Relaxed point defects in ZrMoN (P4/nmm)

Each is one defect in a periodic cell, named by the atoms that it adds and removes. Nearby atoms may have rearranged, and its site needn't be the most stable one. Unless it was free, the lattice is the bulk crystal's, which may come from another functional.

Cu in place of one Zr atom (CuMo20N20Zr19), relaxed in r2SCAN:
60
Lattice="-9.6456 -3.2152 0 3.2152 -9.6456 0 3.2152 6.4304 7.8118" pbc="T T T"
N -4.007 -7.258 1.033
N -7.23 -7.232 1.05
N -0.774 -7.224 1.033
N -4.041 -4.024 1.033
N -0.807 -3.991 1.033
N -4.015 -0.802 1.05
N -3.967 -10.409 1.074
N 2.377 -7.185 1.074
N -7.192 -4.064 1.074
N -0.847 -0.84 1.075
Zr -5.616 -8.893 1.202
Zr -2.377 -8.809 1.224
Zr 0.861 -8.833 1.202
Zr -5.592 -5.654 1.223
Zr -2.408 -5.624 1.219
Zr 0.778 -5.594 1.223
Zr -5.676 -2.415 1.202
Zr -2.437 -2.439 1.223
Zr 0.802 -2.356 1.202
Cu 0.808 0.805 1.764
Mo -4.009 -7.242 3.24
Mo -0.789 -7.226 3.24
Mo 2.411 -7.225 3.231
Mo -4.025 -4.022 3.24
Mo -0.805 -4.006 3.24
Mo 2.416 -4.017 3.242
Mo -7.223 -0.796 3.231
Mo -4.015 -0.802 3.242
Mo -0.806 -0.807 3.231
Mo 2.421 -0.808 3.231
Mo -2.407 -5.624 4.502
Mo 0.808 0.806 4.544
Mo -5.618 -5.627 4.555
Mo 0.803 -5.621 4.555
Mo 4.014 -5.63 4.554
Mo -5.628 -2.4 4.554
Mo -2.41 -2.414 4.555
Mo 0.817 -2.403 4.554
Mo -5.62 0.811 4.555
Mo -2.402 0.797 4.554
Zr -3.994 -4.032 6.617
Zr -0.815 -4.038 6.617
Zr 2.415 -4.017 6.593
Zr 5.646 -3.995 6.617
Zr -4.015 -0.801 6.593
Zr -0.792 -0.808 6.571
Zr 2.422 -0.794 6.571
Zr -4.036 2.429 6.617
Zr -0.807 2.406 6.571
Zr 2.408 2.421 6.571
N -2.407 -5.624 6.657
N 0.798 -5.627 6.75
N -2.404 -2.419 6.75
N 0.815 -2.407 6.757
N 4.033 -2.406 6.75
N -5.625 0.816 6.75
N -2.406 0.799 6.757
N 0.808 0.806 6.751
N 4.022 0.814 6.758
N 0.8 4.02 6.757

Cu in place of one Mo atom (CuMo19N20Zr20), relaxed in r2SCAN:
60
Lattice="-9.6456 -3.2152 0 3.2152 -9.6456 0 3.2152 6.4304 7.8118" pbc="T T T"
N -7.234 -7.234 1.042
N -4.016 -7.235 1.039
N -0.803 -7.231 1.039
N -4.02 -4.022 1.039
N -0.807 -4.018 1.039
N -4.019 -0.804 1.042
N -4.017 -10.445 1.061
N 2.408 -7.232 1.061
N -7.23 -4.021 1.061
N -0.806 -0.808 1.061
Zr -5.63 -8.853 1.229
Zr -2.406 -8.835 1.214
Zr 0.815 -8.845 1.229
Zr -5.62 -5.632 1.214
Zr 0.798 -5.621 1.214
Zr -5.638 -2.408 1.229
Zr -2.417 -2.418 1.214
Zr 0.807 -2.4 1.229
Zr -2.411 -5.627 1.252
Zr -8.842 -2.411 1.251
Mo -4.024 -7.247 3.23
Mo -0.791 -7.239 3.23
Mo -4.031 -4.014 3.23
Mo -0.799 -4.007 3.23
Mo 2.411 -4.019 3.233
Mo -4.019 -0.804 3.233
Mo 2.409 -7.228 3.252
Mo -7.228 -0.801 3.252
Mo -0.81 -0.806 3.252
Mo 2.414 -0.81 3.252
Mo -5.644 -5.613 4.55
Mo 0.821 -5.64 4.55
Mo -2.398 -2.394 4.55
Mo -5.64 0.787 4.55
Mo -2.411 -5.627 4.564
Mo 4.018 -5.64 4.563
Mo -5.64 -2.41 4.563
Mo 0.805 -2.397 4.563
Mo -2.397 0.803 4.563
Cu 0.804 0.804 4.706
Zr -4.022 -4.03 6.577
Zr -0.815 -4.016 6.577
Zr 2.411 -4.019 6.579
Zr 5.637 -4.022 6.577
Zr -4.019 -0.804 6.579
Zr -0.795 -0.796 6.607
Zr 2.403 -0.795 6.607
Zr -4.016 2.422 6.577
Zr -0.796 2.402 6.607
Zr 2.402 2.403 6.607
N -2.411 -5.627 6.782
N 0.805 -5.624 6.75
N -2.414 -2.41 6.75
N 0.803 -2.403 6.753
N 4.018 -2.414 6.75
N -5.624 0.802 6.75
N -2.403 0.805 6.753
N 0.804 0.804 6.786
N 4.011 0.803 6.753
N 0.805 4.011 6.753

Cu in place of one N atom (CuMo20N19Zr20), relaxed in r2SCAN:
60
Lattice="-9.6456 -3.2152 0 3.2152 -9.6456 0 3.2152 6.4304 7.8118" pbc="T T T"
N -4.03 -10.45 1.046
N 2.412 -7.245 1.046
N -7.235 -4.008 1.046
N -0.793 -0.803 1.046
N -7.234 -7.234 1.055
N -4.028 -7.244 1.083
N -0.794 -7.243 1.083
N -4.029 -4.01 1.083
N -0.795 -4.009 1.083
N -4.019 -0.804 1.055
Zr -5.649 -8.852 1.246
Zr 0.814 -8.864 1.246
Zr -2.408 -8.842 1.22
Zr -5.627 -5.629 1.22
Zr 0.804 -5.624 1.22
Zr -8.842 -2.411 1.2
Zr -5.637 -2.389 1.246
Zr -2.414 -2.411 1.22
Zr 0.826 -2.401 1.246
Zr -2.411 -5.627 1.339
Mo 2.375 -7.203 3.221
Mo -7.203 -0.768 3.221
Mo -0.835 -0.84 3.221
Mo 2.447 -0.835 3.221
Mo -4.035 -7.254 3.254
Mo -0.784 -7.25 3.254
Mo -4.039 -4.003 3.254
Mo -0.788 -3.999 3.254
Mo 2.411 -4.019 3.254
Mo -4.019 -0.804 3.254
Mo 0.804 0.804 4.249
Mo -5.609 -5.651 4.571
Mo -2.411 -5.627 4.555
Mo 0.786 -5.602 4.571
Mo 4.016 -5.644 4.571
Mo -5.644 -2.409 4.571
Mo -2.436 -2.429 4.571
Mo 0.806 -2.394 4.571
Mo -5.602 0.822 4.571
Mo -2.394 0.801 4.571
Cu 0.804 0.804 6.545
Zr -4.008 -4.024 6.573
Zr -0.808 -4.03 6.573
Zr 2.411 -4.019 6.587
Zr 5.631 -4.008 6.573
Zr -4.019 -0.804 6.587
Zr -4.03 2.416 6.573
Zr -0.911 -0.911 6.66
Zr 2.519 -0.911 6.66
Zr -0.911 2.518 6.66
Zr 2.518 2.519 6.66
N -2.411 -5.627 6.767
N 0.779 -5.605 6.769
N -2.433 -2.436 6.769
N 0.8 -2.423 6.764
N 4.043 -2.433 6.769
N -5.605 0.828 6.769
N -2.423 0.808 6.764
N 4.031 0.8 6.764
N 0.808 4.031 6.764

Mg in place of one Zr atom (MgMo20N20Zr19), relaxed in r2SCAN:
60
Lattice="-9.6456 -3.2152 0 3.2152 -9.6456 0 3.2152 6.4304 7.8118" pbc="T T T"
N -4.014 -7.248 1.041
N -0.79 -7.229 1.041
N -4.032 -4.024 1.041
N -0.809 -4.005 1.041
N -4.016 -10.451 1.079
N -7.234 -7.234 1.05
N 2.413 -7.231 1.079
N -7.236 -4.022 1.079
N -4.019 -0.804 1.05
N -0.807 -0.802 1.079
Zr -5.624 -8.86 1.216
Zr -2.399 -8.825 1.234
Zr 0.822 -8.839 1.216
Zr -5.61 -5.639 1.234
Zr -2.411 -5.627 1.23
Zr 0.787 -5.614 1.234
Mg -8.842 -2.411 1.162
Zr -5.645 -2.414 1.216
Zr -2.424 -2.428 1.234
Zr 0.801 -2.393 1.216
Mo -4.015 -7.236 3.248
Mo -0.802 -7.23 3.248
Mo 2.406 -7.232 3.244
Mo -4.021 -4.023 3.248
Mo -0.808 -4.017 3.248
Mo 2.411 -4.019 3.246
Mo -7.232 -0.799 3.244
Mo -4.019 -0.804 3.246
Mo -0.806 -0.809 3.244
Mo 2.417 -0.806 3.244
Mo 0.804 0.804 4.533
Mo -5.627 -5.621 4.564
Mo -2.411 -5.627 4.556
Mo 0.804 -5.632 4.564
Mo 4.014 -5.628 4.56
Mo -5.628 -2.407 4.56
Mo -2.406 -2.411 4.564
Mo 0.809 -2.41 4.56
Mo -5.632 0.803 4.564
Mo -2.41 0.799 4.56
Zr -4.008 -4.024 6.608
Zr -0.809 -4.03 6.608
Zr 2.411 -4.019 6.59
Zr 5.631 -4.008 6.608
Zr -4.019 -0.804 6.59
Zr -0.802 -0.808 6.583
Zr 2.416 -0.802 6.583
Zr -4.03 2.416 6.608
Zr -0.808 2.41 6.583
Zr 2.41 2.416 6.583
N 0.804 0.804 6.746
N -2.411 -5.627 6.757
N 0.801 -5.629 6.76
N -2.409 -2.414 6.76
N 0.806 -2.409 6.764
N 4.022 -2.409 6.76
N -5.629 0.807 6.76
N -2.409 0.802 6.764
N 4.017 0.806 6.764
N 0.802 4.017 6.764

Mg in place of one Mo atom (MgMo19N20Zr20), relaxed in r2SCAN:
60
Lattice="-9.6456 -3.2152 0 3.2152 -9.6456 0 3.2152 6.4304 7.8118" pbc="T T T"
N -7.23 -7.232 1.047
N -4.012 -7.232 1.044
N -0.8 -7.229 1.044
N -4.015 -4.019 1.044
N -0.802 -4.017 1.044
N -4.015 -0.801 1.047
N -4.017 -10.45 1.058
N 2.418 -7.234 1.058
N -7.233 -4.015 1.058
N -0.798 -0.799 1.058
Zr -5.627 -8.849 1.228
Zr -2.402 -8.836 1.215
Zr 0.818 -8.844 1.229
Zr -5.619 -5.629 1.215
Zr -2.407 -5.624 1.241
Zr 0.805 -5.619 1.215
Zr -5.632 -2.404 1.228
Zr -2.412 -2.412 1.215
Zr 0.813 -2.399 1.229
Zr -8.838 -2.409 1.261
Mo -4.015 -7.232 3.23
Mo -0.8 -7.232 3.23
Mo 2.363 -7.178 3.25
Mo -4.015 -4.017 3.23
Mo -0.8 -4.017 3.23
Mo 2.415 -4.017 3.239
Mo -0.854 -0.854 3.25
Mo 2.468 -0.856 3.25
Mo -4.015 -0.801 3.239
Mo -7.176 -0.749 3.25
Mo -5.622 -5.626 4.558
Mo -2.407 -5.624 4.565
Mo 0.808 -5.622 4.558
Mo 4.022 -5.636 4.561
Mo -5.634 -2.408 4.561
Mo -2.409 -2.409 4.558
Mo 0.809 -2.397 4.561
Mo -5.62 0.806 4.558
Mo -2.396 0.805 4.561
Mg 0.808 0.806 4.635
Zr -4.015 -4.025 6.583
Zr -0.808 -4.016 6.583
Zr 2.416 -4.017 6.58
Zr 5.639 -4.017 6.583
Zr -4.015 -0.801 6.58
Zr -0.804 -0.805 6.624
Zr 2.419 -0.805 6.624
Zr -4.014 2.422 6.583
Zr -0.803 2.418 6.624
Zr 2.42 2.417 6.624
N -2.407 -5.624 6.786
N 0.808 -5.622 6.757
N -2.41 -2.409 6.757
N 0.806 -2.409 6.758
N 4.023 -2.412 6.757
N -5.62 0.806 6.757
N -2.407 0.808 6.758
N 0.808 0.806 6.763
N 4.023 0.805 6.758
N 0.809 4.021 6.758

Mg in place of one N atom (MgMo20N19Zr20), relaxed in r2SCAN:
60
Lattice="-9.6456 -3.2152 0 3.2152 -9.6456 0 3.2152 6.4304 7.8118" pbc="T T T"
N -4.031 -10.448 1.047
N 2.41 -7.247 1.047
N -7.232 -4.007 1.047
N -0.791 -0.806 1.047
N -7.234 -7.234 1.058
N -4.028 -7.247 1.088
N -0.791 -7.243 1.088
N -4.032 -4.01 1.088
N -0.795 -4.006 1.088
N -4.019 -0.804 1.058
Zr -2.405 -8.839 1.221
Zr -5.623 -5.633 1.221
Zr 0.801 -5.62 1.221
Zr -8.842 -2.411 1.177
Zr -2.418 -2.415 1.221
Zr -5.654 -8.851 1.26
Zr 0.813 -8.87 1.26
Zr -5.636 -2.384 1.26
Zr 0.832 -2.402 1.26
Zr -2.411 -5.627 1.374
Mo 2.364 -7.192 3.207
Mo -0.846 -0.851 3.207
Mo -7.192 -0.757 3.207
Mo 2.458 -0.846 3.207
Mo -4.035 -7.258 3.256
Mo -0.78 -7.25 3.256
Mo -4.043 -4.003 3.256
Mo -0.788 -3.995 3.256
Mo 2.411 -4.019 3.257
Mo -4.019 -0.804 3.257
Mo 0.804 0.804 4.13
Mo -5.603 -5.658 4.575
Mo 4.016 -5.657 4.578
Mo -2.411 -5.627 4.56
Mo 0.781 -5.595 4.575
Mo -5.657 -2.409 4.578
Mo -2.443 -2.435 4.575
Mo 0.807 -2.381 4.578
Mo -5.595 0.827 4.575
Mo -2.381 0.801 4.578
Mg 0.804 0.804 6.487
Zr -4.01 -4.02 6.575
Zr -0.805 -4.028 6.575
Zr 2.411 -4.019 6.591
Zr 5.627 -4.01 6.575
Zr -4.019 -0.804 6.591
Zr -4.028 2.412 6.575
Zr -0.971 -0.961 6.658
Zr 2.569 -0.971 6.658
Zr -0.961 2.579 6.658
Zr 2.579 2.569 6.658
N -2.411 -5.627 6.762
N 0.758 -5.589 6.779
N -2.449 -2.457 6.779
N 0.797 -2.42 6.768
N 4.064 -2.449 6.779
N -5.589 0.849 6.779
N -2.42 0.811 6.768
N 4.027 0.797 6.768
N 0.811 4.027 6.768

Y in place of one Zr atom (Mo20N20YZr19), relaxed in r2SCAN:
60
Lattice="-9.6456 -3.2152 0 3.2152 -9.6456 0 3.2152 6.4304 7.8118" pbc="T T T"
N -7.234 -7.234 1.048
N -4.009 -7.242 1.044
N -0.796 -7.224 1.044
N -4.027 -4.029 1.044
N -0.814 -4.011 1.044
N -4.019 -0.804 1.048
N -3.969 -10.402 1.061
N 2.364 -7.185 1.061
N -7.187 -4.069 1.061
N -0.853 -0.851 1.061
Zr -5.625 -8.831 1.226
Zr -2.4 -8.829 1.231
Zr 0.793 -8.84 1.226
Zr -5.614 -5.637 1.231
Zr -2.411 -5.627 1.225
Zr 0.791 -5.616 1.231
Y -8.842 -2.411 1.211
Zr -5.615 -2.413 1.226
Zr -2.422 -2.424 1.231
Zr 0.802 -2.423 1.226
Mo -4.017 -7.236 3.245
Mo -0.802 -7.233 3.245
Mo -4.02 -4.021 3.245
Mo -0.805 -4.018 3.245
Mo 2.411 -4.019 3.248
Mo -4.019 -0.804 3.248
Mo 2.392 -7.215 3.262
Mo -7.215 -0.784 3.262
Mo -0.823 -0.823 3.262
Mo 2.431 -0.823 3.262
Mo -2.411 -5.627 4.545
Mo -5.627 -5.624 4.566
Mo 0.805 -5.629 4.566
Mo 4.017 -5.625 4.566
Mo -5.625 -2.409 4.566
Mo -2.409 -2.411 4.566
Mo 0.806 -2.413 4.566
Mo -5.629 0.803 4.566
Mo -2.413 0.802 4.566
Mo 0.804 0.804 4.564
Zr -4.025 -4.01 6.588
Zr -0.795 -4.013 6.588
Zr 2.411 -4.019 6.585
Zr 5.618 -4.025 6.588
Zr -4.019 -0.804 6.585
Zr -0.802 -0.805 6.585
Zr 2.412 -0.802 6.585
Zr -4.013 2.403 6.588
Zr -0.805 2.41 6.585
Zr 2.41 2.412 6.585
N -2.411 -5.627 6.698
N 0.803 -5.628 6.762
N -2.41 -2.412 6.762
N 0.81 -2.406 6.762
N 4.02 -2.41 6.762
N -5.628 0.804 6.762
N -2.406 0.797 6.762
N 0.804 0.804 6.759
N 4.014 0.81 6.762
N 0.797 4.014 6.762

Y in place of one Mo atom (Mo19N20YZr20), relaxed in r2SCAN:
60
Lattice="-9.6456 -3.2152 0 3.2152 -9.6456 0 3.2152 6.4304 7.8118" pbc="T T T"
N -4.024 -10.453 1.045
N -7.234 -7.234 1.045
N 2.415 -7.24 1.045
N -7.238 -4.014 1.045
N -4.019 -0.804 1.045
N -0.798 -0.8 1.045
N -4.019 -7.235 1.057
N -0.803 -7.234 1.057
N -4.02 -4.019 1.057
N -0.804 -4.018 1.057
Zr 0.812 -8.851 1.224
Zr -5.636 -8.85 1.224
Zr -2.407 -8.846 1.22
Zr -5.631 -5.631 1.22
Zr -2.411 -5.627 1.235
Zr 0.808 -5.623 1.22
Zr -8.842 -2.411 1.197
Zr -5.634 -2.402 1.224
Zr -2.415 -2.407 1.22
Zr 0.813 -2.403 1.224
Mo -4.014 -7.223 3.235
Mo -0.815 -7.229 3.235
Mo 2.307 -7.136 3.236
Mo -4.007 -4.024 3.235
Mo -0.809 -4.031 3.235
Mo 2.411 -4.019 3.242
Mo -0.902 -0.909 3.236
Mo 2.516 -0.902 3.236
Mo -4.019 -0.804 3.242
Mo -7.136 -0.699 3.236
Y 0.804 0.804 4.492
Mo -5.61 -5.643 4.567
Mo -2.411 -5.627 4.567
Mo 0.787 -5.61 4.567
Mo 4.02 -5.609 4.554
Mo -5.609 -2.413 4.554
Mo -2.428 -2.428 4.567
Mo 0.802 -2.429 4.554
Mo -5.61 0.82 4.567
Mo -2.429 0.805 4.554
Zr -4.018 -4.021 6.578
Zr -0.806 -4.02 6.578
Zr 2.411 -4.019 6.584
Zr 5.628 -4.018 6.578
Zr -4.019 -0.804 6.584
Zr -0.823 -0.822 6.65
Zr 2.43 -0.823 6.65
Zr -4.02 2.413 6.578
Zr -0.822 2.431 6.65
Zr 2.431 2.43 6.65
N -2.411 -5.627 6.773
N 0.801 -5.624 6.764
N -2.414 -2.414 6.764
N 0.802 -2.413 6.756
N 4.021 -2.414 6.764
N -5.624 0.806 6.764
N -2.413 0.805 6.756
N 0.804 0.804 6.801
N 4.021 0.802 6.756
N 0.805 4.021 6.756

Y in place of one N atom (Mo20N19YZr20), relaxed in r2SCAN:
60
Lattice="-9.6456 -3.2152 0 3.2152 -9.6456 0 3.2152 6.4304 7.8118" pbc="T T T"
N -4.003 -10.443 1.039
N -7.23 -7.232 1.015
N -3.937 -7.157 0.99
N -0.874 -7.155 0.99
N 2.412 -7.22 1.039
N -3.94 -4.094 0.99
N -0.877 -4.091 0.99
N -7.226 -4.028 1.039
N -4.015 -0.801 1.015
N -0.811 -0.805 1.039
Zr -5.629 -8.828 1.215
Zr -2.404 -8.798 1.189
Zr 0.796 -8.846 1.215
Zr -5.581 -5.627 1.189
Zr 0.766 -5.621 1.189
Zr -2.41 -2.451 1.189
Zr -8.838 -2.409 1.215
Zr -5.611 -2.403 1.215
Zr 0.814 -2.421 1.216
Zr -2.407 -5.624 2.074
Mo 2.397 -7.228 3.197
Mo 2.416 -4.017 3.194
Mo -7.226 -0.783 3.197
Mo -4.015 -0.801 3.194
Mo -0.804 -0.82 3.197
Mo 2.434 -0.805 3.197
Mo -4.072 -7.293 3.286
Mo -0.739 -7.289 3.286
Mo -4.076 -3.96 3.286
Mo -0.742 -3.955 3.286
Mo 4.016 -5.622 4.528
Mo -5.62 -2.402 4.528
Mo 0.815 -2.411 4.528
Mo -2.41 0.799 4.528
Mo 0.808 0.806 4.538
Mo -5.629 -5.634 4.563
Mo 0.814 -5.615 4.563
Mo -2.417 -2.403 4.563
Mo -5.613 0.8 4.563
Mo -2.407 -5.624 4.724
Zr -0.93 -0.938 6.387
Zr 2.552 -0.932 6.387
Zr -0.936 2.544 6.387
Zr 2.546 2.55 6.387
Zr -4.016 -4.004 6.608
Zr -0.787 -4.015 6.608
Zr 2.416 -4.017 6.59
Zr 5.618 -4.018 6.607
Zr -4.015 -0.802 6.59
Zr -4.013 2.401 6.607
N 0.81 -2.403 6.712
N -2.401 0.804 6.712
N 4.017 0.808 6.712
N 0.806 4.015 6.712
N -2.407 -5.624 6.823
N 0.77 -5.588 6.763
N -2.444 -2.447 6.763
N 4.061 -2.446 6.763
N -5.586 0.844 6.763
Y 0.808 0.806 7.568

Ir in place of one Zr atom (IrMo20N20Zr19), relaxed in r2SCAN:
60
Lattice="-9.6456 -3.2152 0 3.2152 -9.6456 0 3.2152 6.4304 7.8118" pbc="T T T"
N -4.028 -7.239 1.038
N -0.793 -7.245 1.038
N -4.022 -4.004 1.039
N -0.787 -4.01 1.038
N -4.069 -10.501 1.099
N 2.471 -7.287 1.099
N -7.23 -7.232 1.052
N -7.285 -3.962 1.099
N -4.015 -0.802 1.052
N -0.745 -0.746 1.099
Zr -5.624 -8.845 1.223
Zr -2.386 -8.799 1.229
Zr 0.813 -8.84 1.223
Zr -5.582 -5.646 1.229
Zr -2.407 -5.624 1.237
Zr 0.767 -5.603 1.229
Zr -5.628 -2.408 1.224
Zr -2.429 -2.45 1.229
Zr 0.809 -2.403 1.223
Ir -8.837 -2.409 1.28
Mo 2.443 -7.261 3.214
Mo -4.014 -7.241 3.245
Mo -0.79 -7.231 3.245
Mo -4.024 -4.018 3.245
Mo -0.801 -4.007 3.245
Mo 2.416 -4.017 3.246
Mo -7.26 -0.829 3.215
Mo -4.015 -0.801 3.247
Mo -0.77 -0.774 3.214
Mo 2.388 -0.772 3.215
Mo -2.407 -5.624 4.548
Mo -5.615 -5.634 4.57
Mo 0.801 -5.615 4.57
Mo 4.021 -5.634 4.572
Mo -5.632 -2.407 4.572
Mo -2.417 -2.416 4.57
Mo 0.81 -2.399 4.572
Mo -5.613 0.813 4.57
Mo -2.397 0.804 4.572
Mo 0.808 0.806 4.576
Zr -4.003 -4.028 6.564
Zr -0.811 -4.029 6.564
Zr 2.416 -4.017 6.587
Zr 5.642 -4.005 6.564
Zr -4.015 -0.801 6.587
Zr -0.797 -0.804 6.572
Zr 2.418 -0.798 6.572
Zr -4.027 2.425 6.564
Zr -0.803 2.411 6.572
Zr 2.413 2.417 6.572
N -2.407 -5.624 6.786
N 0.8 -5.624 6.763
N -2.408 -2.417 6.763
N 0.799 -2.416 6.777
N 4.031 -2.41 6.763
N -5.622 0.814 6.763
N -2.414 0.815 6.777
N 0.808 0.806 6.768
N 4.03 0.797 6.778
N 0.817 4.028 6.778

Ir in place of one Mo atom (IrMo19N20Zr20), relaxed in r2SCAN:
60
Lattice="-9.6456 -3.2152 0 3.2152 -9.6456 0 3.2152 6.4304 7.8118" pbc="T T T"
N -7.23 -7.232 1.042
N -4.01 -7.233 1.042
N -0.799 -7.227 1.042
N -4.016 -4.022 1.042
N -0.804 -4.016 1.042
N -4.015 -0.801 1.042
N -4.011 -10.443 1.052
N 2.412 -7.227 1.051
N -7.226 -4.021 1.051
N -0.804 -0.805 1.052
Zr -5.623 -8.844 1.234
Zr -2.399 -8.833 1.227
Zr 0.812 -8.84 1.233
Zr -5.616 -5.632 1.227
Zr 0.802 -5.616 1.227
Zr -5.626 -2.408 1.233
Zr -2.415 -2.415 1.227
Zr 0.809 -2.405 1.233
Zr -2.407 -5.624 1.263
Zr -8.838 -2.409 1.255
Mo -4.015 -7.246 3.241
Mo -0.786 -7.232 3.242
Mo 2.418 -7.231 3.232
Mo -4.029 -4.016 3.241
Mo -0.799 -4.002 3.242
Mo 2.416 -4.017 3.235
Mo -7.23 -0.804 3.232
Mo -4.015 -0.801 3.234
Mo -0.8 -0.799 3.232
Mo 2.413 -0.802 3.232
Mo -5.64 -5.611 4.558
Mo -2.407 -5.624 4.568
Mo 0.825 -5.638 4.558
Mo 4.024 -5.639 4.57
Mo -5.637 -2.41 4.57
Mo -2.394 -2.392 4.558
Mo 0.807 -2.395 4.57
Mo -5.636 0.789 4.558
Mo -2.393 0.807 4.57
Ir 0.808 0.806 4.665
Zr -4.016 -4.021 6.582
Zr -0.805 -4.015 6.583
Zr 2.415 -4.017 6.576
Zr 5.636 -4.018 6.582
Zr -4.015 -0.802 6.576
Zr -0.799 -0.804 6.598
Zr 2.418 -0.801 6.597
Zr -4.014 2.419 6.583
Zr -0.802 2.413 6.597
Zr 2.415 2.416 6.597
N -2.407 -5.624 6.781
N 0.809 -5.624 6.758
N -2.407 -2.408 6.758
N 0.809 -2.4 6.76
N 4.022 -2.409 6.757
N -5.623 0.805 6.757
N -2.398 0.805 6.76
N 0.808 0.806 6.795
N 4.014 0.807 6.76
N 0.807 4.012 6.76

Ir in place of one N atom (IrMo20N19Zr20), relaxed in r2SCAN:
60
Lattice="-9.6456 -3.2152 0 3.2152 -9.6456 0 3.2152 6.4304 7.8118" pbc="T T T"
N -4.034 -10.445 1.038
N 2.407 -7.249 1.038
N -7.23 -4.004 1.038
N -0.789 -0.808 1.038
N -4.041 -7.257 1.094
N -0.781 -7.256 1.094
N -7.234 -7.234 1.064
N -4.042 -3.997 1.094
N -0.782 -3.996 1.094
N -4.019 -0.804 1.064
Zr -2.408 -8.838 1.224
Zr -5.623 -5.63 1.224
Zr 0.8 -5.624 1.224
Zr -8.842 -2.411 1.177
Zr -2.414 -2.415 1.224
Zr -5.653 -8.851 1.253
Zr 0.813 -8.868 1.253
Zr -5.636 -2.385 1.253
Zr 0.83 -2.402 1.253
Zr -2.411 -5.627 1.376
Mo 2.367 -7.196 3.198
Mo -7.196 -0.759 3.198
Mo -0.842 -0.849 3.198
Mo 2.456 -0.842 3.198
Mo -4.039 -7.253 3.264
Mo -0.785 -7.254 3.264
Mo -4.038 -3.999 3.264
Mo -0.783 -4 3.264
Mo 2.411 -4.019 3.26
Mo -4.019 -0.804 3.26
Mo 0.804 0.804 4.133
Mo -5.608 -5.655 4.578
Mo -2.411 -5.627 4.563
Mo 0.785 -5.598 4.578
Mo 4.019 -5.638 4.57
Mo -5.638 -2.411 4.57
Mo -2.44 -2.43 4.578
Mo 0.804 -2.4 4.57
Mo -5.598 0.822 4.578
Mo -2.4 0.804 4.57
Ir 0.804 0.804 6.486
Zr -4.004 -4.031 6.574
Zr -0.816 -4.034 6.574
Zr 2.411 -4.019 6.589
Zr 5.639 -4.004 6.574
Zr -4.019 -0.804 6.589
Zr -4.034 2.424 6.574
Zr -0.927 -0.93 6.672
Zr 2.538 -0.927 6.672
Zr -0.93 2.535 6.672
Zr 2.535 2.538 6.672
N -2.411 -5.627 6.768
N 0.767 -5.58 6.781
N 4.056 -2.458 6.781
N -2.458 -2.448 6.781
N 0.798 -2.441 6.759
N -5.58 0.841 6.781
N -2.441 0.81 6.759
N 4.049 0.798 6.759
N 0.81 4.049 6.759

Os in place of one Zr atom (Mo20N20OsZr19), relaxed in r2SCAN:
60
Lattice="-9.6456 -3.2152 0 3.2152 -9.6456 0 3.2152 6.4304 7.8118" pbc="T T T"
N -0.794 -7.252 1.041
N -4.037 -7.244 1.041
N -4.029 -4.001 1.041
N -0.786 -4.009 1.041
N -4.065 -10.497 1.08
N 2.459 -7.28 1.08
N -7.234 -7.234 1.056
N -7.281 -3.973 1.08
N -4.019 -0.804 1.056
N -0.758 -0.757 1.08
Zr -5.626 -8.873 1.216
Zr -2.397 -8.809 1.228
Zr 0.835 -8.841 1.216
Zr -5.594 -5.641 1.228
Zr -2.411 -5.627 1.241
Zr 0.771 -5.612 1.228
Zr -5.658 -2.412 1.216
Zr -2.426 -2.444 1.228
Zr 0.803 -2.38 1.216
Os -8.842 -2.411 1.303
Mo 2.448 -7.272 3.212
Mo -4.016 -7.241 3.245
Mo -0.797 -7.232 3.245
Mo -4.026 -4.022 3.245
Mo -0.806 -4.012 3.245
Mo 2.411 -4.019 3.244
Mo -7.272 -0.84 3.212
Mo -4.019 -0.804 3.244
Mo -0.766 -0.767 3.212
Mo 2.375 -0.766 3.212
Mo -5.619 -5.636 4.566
Mo -2.411 -5.627 4.563
Mo 0.796 -5.617 4.566
Mo 4.018 -5.636 4.567
Mo -5.636 -2.41 4.567
Mo -2.421 -2.419 4.566
Mo 0.805 -2.402 4.567
Mo -5.617 0.811 4.566
Mo -2.402 0.802 4.567
Mo 0.804 0.804 4.577
Zr -4.009 -4.031 6.562
Zr -0.816 -4.029 6.562
Zr 2.411 -4.019 6.592
Zr 5.639 -4.009 6.562
Zr -4.019 -0.804 6.592
Zr -0.798 -0.803 6.573
Zr 2.41 -0.798 6.573
Zr -4.029 2.424 6.562
Zr -0.803 2.405 6.573
Zr 2.405 2.41 6.573
N -2.411 -5.627 6.832
N 0.796 -5.625 6.758
N -2.413 -2.419 6.758
N 0.796 -2.42 6.772
N 4.027 -2.413 6.758
N -5.625 0.812 6.758
N -2.42 0.812 6.772
N 0.804 0.804 6.775
N 4.028 0.796 6.772
N 0.812 4.028 6.772
